Relaxed surfaces of OSc2Hg2 (Fd-3m)

Miller indices refer to the conventional cell with roughly a = 9.2 Å. A slab's termination, or an adsorbate's site, needn't be the most stable one. Unless it was free, the lattice is the bulk crystal's, which may come from another functional.

A (111) slab (12 Hg, 6 O and 12 Sc atoms), relaxed in r2SCAN+rVV10 with the first 10 atoms held:
30
Lattice="6.5136 0 0 -3.2568 5.6409 0 0 0 28.8606" pbc="T T F"
Hg 0 0 12.768
Hg 3.257 0 12.768
Hg -1.628 2.82 12.768
Sc 1.628 2.82 12.768
O 1.628 2.82 14.763
Sc 0 1.88 15.427
Sc 3.257 1.88 15.427
Hg -1.628 4.701 15.427
Sc 1.628 4.701 15.427
O 4.885 0.94 16.092
Sc -1.628 4.701 7.371
Hg -0.045 1.855 7.66
Hg 3.301 1.855 7.66
Hg 1.628 4.752 7.66
O -1.628 4.701 9.321
Sc 1.628 0.919 10.121
Sc -0.019 3.771 10.121
Sc 3.275 3.771 10.121
Hg 4.885 0.94 10.297
O 1.628 2.82 10.752
Hg 1.628 0.961 18.036
Hg 0.018 3.75 18.036
Hg 3.239 3.75 18.036
Sc 4.885 0.94 18.086
O 4.885 0.94 20.193
Sc -1.628 2.922 20.554
Sc -3.169 5.59 20.554
Sc -0.088 5.59 20.554
Hg 1.628 2.82 20.65
O -1.628 4.701 21.407

A (331) slab (20 Hg, 10 O and 20 Sc atoms), relaxed in r2SCAN+rVV10 with the first 19 atoms held:
50
Lattice="6.5136 0 0 3.2568 14.196 0 0 0 24.6739" pbc="T T F"
Hg 3.257 0.747 10.884
Hg 6.514 0.747 10.884
Sc 4.885 7.845 10.884
Hg 8.142 7.845 10.884
O 8.142 11.581 11.677
Sc 1.628 3.362 11.941
Hg 4.885 3.362 11.941
Sc 3.257 10.46 11.941
Sc 6.514 10.46 11.941
O 4.885 9.339 12.205
Hg 3.257 5.977 12.997
Hg 6.514 5.977 12.997
Hg 4.885 13.075 12.997
Sc 8.142 13.075 12.997
O 1.628 2.615 13.79
Sc 3.257 1.494 14.054
Sc 6.514 1.494 14.054
Sc 4.885 8.592 14.054
Hg 8.142 8.592 14.054
O 1.628 1.006 7.435
Sc 4.885 7.425 7.748
Hg 1.628 7.053 7.947
O 8.142 13.156 7.919
Sc 3.248 0.049 8.111
Sc 6.522 0.049 8.111
Sc 1.628 2.624 8.626
Hg 4.885 2.714 8.765
Hg 3.251 9.602 8.951
Hg 6.519 9.602 8.951
O 4.885 6.4 9.405
Sc 8.142 12.086 9.647
Hg 4.885 12.207 9.702
Sc 3.283 5.233 9.88
Sc 6.487 5.233 9.88
O 1.628 4.086 10.029
O 4.885 0.301 14.483
Hg 3.179 11.171 14.927
Hg 6.591 11.171 14.927
Hg 4.885 4.245 15.211
Sc 1.628 4.077 15.293
Sc 3.203 6.789 15.996
Sc 6.568 6.789 15.996
Hg 4.885 13.52 15.998
O 4.885 8.007 16.119
Sc 8.142 13.45 16.164
O 1.628 5.697 16.454
Hg 3.312 1.899 16.93
Hg 6.458 1.899 16.93
Sc 4.885 9.864 16.853
Hg 8.142 9.394 16.996

A (110) slab (16 Hg, 8 O and 16 Sc atoms), relaxed in r2SCAN+rVV10 with the first 20 atoms held:
40
Lattice="6.5136 0 0 0 9.2116 0 0 0 26.2988" pbc="T T F"
Sc 1.628 2.303 10.707
Hg 4.885 2.303 10.707
Hg 1.628 6.909 10.707
Sc 4.885 6.909 10.707
Hg 0 0 12.335
Hg 3.257 0 12.335
O 1.628 3.454 12.335
Sc 0 4.606 12.335
Sc 3.257 4.606 12.335
O 4.885 5.757 12.335
Sc 1.628 2.303 13.964
Hg 4.885 2.303 13.964
Hg 1.628 6.909 13.964
Sc 4.885 6.909 13.964
Sc 0 0 15.592
Sc 3.257 0 15.592
O 1.628 1.151 15.592
Hg 0 4.606 15.592
Hg 3.257 4.606 15.592
O 4.885 8.06 15.592
Hg 4.885 2.312 7.685
Sc 1.628 2.829 7.668
Sc 4.885 6.382 7.668
Hg 1.628 6.9 7.685
O 1.628 1.244 8.873
O 4.885 7.967 8.873
Sc 0 0 9.055
Sc 3.257 0 9.055
Hg 0 4.606 9.261
Hg 3.257 4.606 9.261
Hg 4.885 2.339 17.239
Hg 1.628 6.873 17.239
Sc 1.628 2.226 17.374
Sc 4.885 6.986 17.374
Sc 0 4.606 18.493
Sc 3.257 4.606 18.493
Hg 0 0 18.578
Hg 3.257 0 18.578
O 1.628 3.554 18.891
O 4.885 5.658 18.891

A (211) slab (24 Hg, 12 O and 24 Sc atoms), relaxed in r2SCAN+rVV10 with the first 24 atoms held:
60
Lattice="6.5136 0 0 0 15.9549 0 0 0 26.1818" pbc="T T F"
Sc 0 0 11.211
Sc 3.257 0 11.211
Hg 0 7.977 11.211
Hg 3.257 7.977 11.211
Hg 1.628 5.318 12.151
Sc 4.885 5.318 12.151
O 1.628 11.301 12.151
Sc 1.628 13.296 12.151
Hg 4.885 13.296 12.151
O 1.628 15.29 12.151
Hg 0 2.659 13.091
Hg 3.257 2.659 13.091
Sc 0 10.637 13.091
Sc 3.257 10.637 13.091
Sc 1.628 0 14.031
Hg 4.885 0 14.031
O 4.885 5.983 14.031
Hg 1.628 7.977 14.031
Sc 4.885 7.977 14.031
O 4.885 9.972 14.031
Sc 0 5.318 14.971
Sc 3.257 5.318 14.971
Hg 0 13.296 14.971
Hg 3.257 13.296 14.971
Hg 6.487 2.196 7.995
Sc 3.774 10.682 8.103
O 2.001 10 8.322
O 1.647 6.071 8.366
Sc 4.87 15.575 8.414
Hg 4.933 7.862 8.59
Sc 1.559 8.047 8.583
Hg 1.689 15.756 8.574
Sc 0.111 5.249 9.318
Sc 3.21 5.468 9.414
Hg 3.126 13.27 9.386
Hg 6.39 13.301 9.523
O 4.872 0.617 10.119
O 4.893 4.637 10.21
Sc 1.429 10.746 10.152
Hg 1.807 2.7 10.312
Sc 4.849 2.642 10.438
Hg 4.943 10.533 10.602
Hg 1.686 10.74 15.58
Sc 1.592 2.676 15.744
Hg 5.064 2.618 15.87
O 1.636 0.681 15.971
Sc 4.686 10.527 16.03
O 1.615 4.702 16.062
Hg 3.133 7.972 16.659
Hg 6.383 8.003 16.795
Sc 6.467 15.805 16.768
Sc 3.368 0.07 16.864
Hg 4.946 5.517 17.608
Sc 4.816 13.226 17.599
Hg 1.677 13.412 17.591
Sc 1.613 5.699 17.767
O 4.904 15.203 17.815
O 5.258 11.273 17.859
Sc 0.518 10.591 18.079
Hg 3.231 3.123 18.187
